Relaxed structures from a DFT study of the Σ3 (11 11 -1)/(115)[1-10] asymmetric tilt grain boundary in fcc Cu

They can include metastable forms and reference structures, such as a clean host or a free molecule. Learned potentials proposed many of the starting structures, and made any amorphous part.

One form of the boundary (Cu138), relaxed in r2SCAN:
138
Lattice="2.5284 0 0 -1.2642 19.7067 0.0177 1.2642 -0.1243 31.859" pbc="T T T"
Cu -0.632 13.451 0.382
Cu 0.632 0.858 0.6
Cu 0.632 4.403 0.712
Cu -0.632 17.016 0.661
Cu 0.632 7.951 1.061
Cu 0.632 11.525 1.426
Cu 0.632 15.2 1.826
Cu 1.896 2.58 1.866
Cu 0.632 18.699 1.964
Cu 1.896 6.08 2.141
Cu 1.896 9.627 2.499
Cu -0.632 13.207 2.834
Cu 0.632 0.767 3.077
Cu 0.632 4.225 3.245
Cu -0.632 16.977 3.361
Cu 0.632 7.749 3.582
Cu 0.632 11.295 3.923
Cu 0.632 14.859 4.244
Cu 1.896 2.371 4.384
Cu 1.896 5.851 4.658
Cu 0.632 19.087 4.681
Cu 1.896 9.435 5.027
Cu 1.896 12.935 5.326
Cu 0.632 16.82 5.613
Cu 0.632 3.947 5.764
Cu 0.632 7.493 6.07
Cu 0.632 1.248 6.177
Cu 0.632 11.148 6.494
Cu 0.632 14.487 6.728
Cu -0.632 18.607 6.872
Cu 1.896 5.557 7.153
Cu 1.896 9.15 7.479
Cu 1.896 2.965 7.665
Cu -0.632 16.281 7.716
Cu 1.896 12.868 8.133
Cu 1.896 0.565 8.293
Cu 0.632 7.185 8.543
Cu 0.632 10.796 8.905
Cu 0.632 17.891 9.005
Cu 0.632 4.645 9.11
Cu 0.632 15.061 9.462
Cu 0.632 2.214 9.734
Cu 1.896 8.815 9.931
Cu 0.632 12.768 10.368
Cu -0.632 19.499 10.385
Cu 1.896 6.31 10.53
Cu -0.632 16.92 10.92
Cu 1.896 3.87 11.161
Cu 0.632 10.443 11.304
Cu 1.896 14.554 11.652
Cu 1.896 1.437 11.797
Cu 0.632 7.976 11.934
Cu 0.632 18.664 12.386
Cu 1.896 12.187 12.496
Cu 0.632 5.536 12.575
Cu 0.632 16.275 13.05
Cu 0.632 3.102 13.216
Cu 1.896 9.676 13.295
Cu 0.632 0.661 13.838
Cu 0.632 13.897 13.788
Cu 1.896 7.215 13.968
Cu 0.632 11.434 14.528
Cu 1.896 17.972 14.485
Cu 1.896 4.775 14.629
Cu 1.896 15.582 15.162
Cu 1.896 2.348 15.277
Cu 0.632 8.927 15.307
Cu 1.896 13.15 15.847
Cu 1.896 -0.048 15.93
Cu 0.632 6.461 16.012
Cu 1.896 10.684 16.552
Cu 0.632 17.263 16.582
Cu 0.632 4.029 16.697
Cu 0.632 14.836 17.23
Cu 1.896 8.177 17.331
Cu 0.632 1.639 17.374
Cu 0.632 12.396 17.891
Cu 1.896 18.95 18.021
Cu 1.896 5.714 18.072
Cu 0.632 9.935 18.564
Cu 1.896 16.509 18.643
Cu 1.896 3.336 18.809
Cu 1.896 14.075 19.284
Cu 0.632 7.424 19.364
Cu 1.896 0.947 19.473
Cu 1.896 11.635 19.925
Cu 0.632 18.174 20.062
Cu 0.632 5.056 20.207
Cu 1.896 9.168 20.555
Cu 0.632 15.741 20.698
Cu 3.16 2.691 20.939
Cu 0.632 13.301 21.329
Cu 3.16 0.112 21.474
Cu 1.896 6.843 21.492
Cu 0.632 10.796 21.928
Cu 1.896 17.397 22.125
Cu 1.896 4.55 22.397
Cu 1.896 14.966 22.749
Cu 1.896 1.72 22.854
Cu 1.896 8.815 22.955
Cu 1.896 12.426 23.316
Cu 0.632 19.046 23.566
Cu 0.632 6.743 23.726
Cu 3.16 3.33 24.143
Cu 0.632 16.646 24.194
Cu 0.632 10.461 24.38
Cu 0.632 14.054 24.707
Cu 3.16 1.004 24.987
Cu 1.896 5.124 25.131
Cu 1.896 8.463 25.365
Cu 1.896 18.363 25.682
Cu 1.896 12.118 25.789
Cu 1.896 15.664 26.095
Cu 1.896 2.791 26.246
Cu 0.632 6.676 26.533
Cu 0.632 10.176 26.833
Cu 1.896 0.524 27.178
Cu 0.632 13.76 27.201
Cu 0.632 17.24 27.476
Cu 1.896 4.752 27.615
Cu 1.896 8.316 27.936
Cu 1.896 11.862 28.277
Cu 3.16 2.634 28.498
Cu 1.896 15.386 28.614
Cu 1.896 18.844 28.782
Cu 3.16 6.404 29.026
Cu 0.632 9.984 29.36
Cu 0.632 13.531 29.718
Cu 1.896 0.912 29.895
Cu 1.896 4.411 30.034
Cu 0.632 17.031 29.993
Cu 1.896 8.086 30.433
Cu 1.896 11.66 30.798
Cu 1.896 15.208 31.147
Cu 3.16 2.595 31.198
Cu 1.896 18.753 31.259
Cu 3.16 6.16 31.477
Cu 0.632 9.729 31.859
